Relaxed structures: CdTe/Cd0.8125Mg0.1875S0.0625Se0.0625Te0.875 on CdTe(001)

Each layer is strained to the substrate's lattice, and an alloy is one quasirandom cell.

Bulk Cd0.8125Mg0.1875S0.0625Se0.0625Te0.875, strained in its (001) plane (13 Cd, 3 Mg, 1 S, 1 Se and 14 Te atoms), relaxed in r2SCAN+rVV10:
32
Lattice="9.232 0 0 0 9.232 0 0 0 12.621" pbc="T T T"
Mg 4.61 4.419 0.641
Cd 4.528 0.162 0.738
Cd 0.019 4.599 0.811
Cd 0.1 0.017 0.867
Te 6.895 0.03 2.312
Se 2.347 0.052 2.338
Te 2.383 4.567 2.33
Te 6.861 4.59 2.293
Mg 2.308 2.188 3.805
Cd 2.327 7.01 3.805
Cd 6.901 6.922 3.891
Cd 6.914 2.314 3.958
Te 0.056 2.296 5.463
Te 4.545 2.328 5.48
Te 0.019 6.938 5.486
Te 4.59 6.917 5.504
Cd 4.613 0.014 7.082
Cd 9.228 0.024 7.136
Cd 0.015 4.594 7.114
Mg 4.614 4.614 7.072
Te 2.333 0.035 8.736
Te 6.892 0.039 8.734
Te 2.363 4.582 8.7
Te 6.882 4.583 8.704
Cd 2.334 6.914 10.272
Cd 6.893 6.927 10.298
Cd 2.475 2.319 10.4
Cd 6.75 2.309 10.424
Te 0.011 2.291 11.829
S 4.598 2.334 11.903
Te 0.014 6.939 11.867
Te 4.599 6.916 11.939

A superlattice of the two layers (43 Cd, 5 Mg, 1 S, 2 Se and 45 Te atoms), relaxed in r2SCAN:
96
Lattice="9.232 0 0 0 9.232 0 0 0 38.5303" pbc="T T T"
Cd 0.03 4.634 0.759
Cd 4.582 4.607 0.807
Cd 0.002 9.213 0.794
Cd 4.612 0.006 0.857
Te 6.935 4.617 2.388
Te 6.94 9.227 2.445
Te 2.292 4.623 2.455
Te 2.29 9.222 2.462
Cd 2.296 2.307 4.075
Cd 6.932 2.324 4.051
Cd 2.301 6.922 4.095
Cd 6.927 6.904 4.056
Te 4.621 2.311 5.687
Te 9.224 2.312 5.709
Te 4.624 6.92 5.702
Te 9.22 6.92 5.715
Cd 4.617 0.004 7.325
Cd 9.228 0.002 7.338
Cd 4.616 4.611 7.331
Cd 9.23 4.615 7.346
Te 2.31 0.003 8.967
Te 6.919 0.004 8.969
Te 2.311 4.614 8.97
Te 6.919 4.615 8.97
Cd 2.306 2.309 10.608
Cd 6.924 2.309 10.601
Cd 2.31 6.924 10.6
Cd 6.922 6.926 10.595
Te 4.62 2.315 12.236
Te 9.227 2.313 12.241
Te 4.62 6.92 12.233
Te 9.228 6.922 12.231
Cd 4.621 0.002 13.854
Cd 4.635 4.618 13.876
Cd 9.213 4.621 13.877
Cd 9.227 9.23 13.863
Te 2.313 0.002 15.478
Te 2.31 4.62 15.481
Te 6.923 4.623 15.543
Te 6.919 9.23 15.499
Cd 2.314 2.31 17.103
Cd 2.321 6.928 17.104
Cd 6.917 2.287 17.153
Cd 6.911 6.951 17.169
Te 0.022 2.284 18.749
Te 0.027 6.955 18.75
Te 4.593 2.319 18.781
Te 4.588 6.925 18.787
Cd 0.024 4.621 20.329
Mg 4.594 4.629 20.344
Cd 0.105 0.002 20.419
Cd 4.515 0.005 20.421
Te 6.904 4.626 21.894
Te 6.929 9.23 21.925
Se 2.306 0.02 21.972
Te 2.331 4.588 21.955
Mg 2.307 2.178 23.405
Cd 6.92 2.318 23.526
Cd 6.943 6.921 23.543
Cd 2.291 7.005 23.469
Te 0.055 2.3 25.059
Te 4.553 2.327 25.059
Te 4.598 6.909 25.112
Te 0.019 6.941 25.17
Cd 4.62 0.018 26.68
Cd 0.016 4.572 26.747
Mg 4.616 4.601 26.667
Cd 9.229 0.057 26.769
Te 2.345 0.04 28.347
Te 2.378 4.581 28.307
Te 6.871 4.581 28.311
Te 6.887 0.044 28.352
Cd 2.34 6.914 29.882
Cd 6.892 6.925 29.91
Cd 2.476 2.323 30.009
Cd 6.755 2.316 30.038
Te 0.015 2.3 31.442
S 4.599 2.326 31.506
Te 0.017 6.933 31.478
Te 4.6 6.904 31.555
Mg 4.595 4.396 32.856
Cd 4.533 0.16 32.969
Cd 0.102 0.018 33.092
Cd 0.018 4.6 33.063
Te 6.896 0.039 34.54
Te 6.839 4.576 34.516
Se 2.351 0.059 34.561
Te 2.395 4.544 34.565
Cd 2.356 7.006 36.01
Mg 2.313 2.172 36.052
Cd 6.874 6.916 36.097
Cd 6.915 2.316 36.205
Te 0.022 6.938 37.638
Te 0.066 2.291 37.7
Te 4.545 2.283 37.73
Te 4.589 6.943 37.742
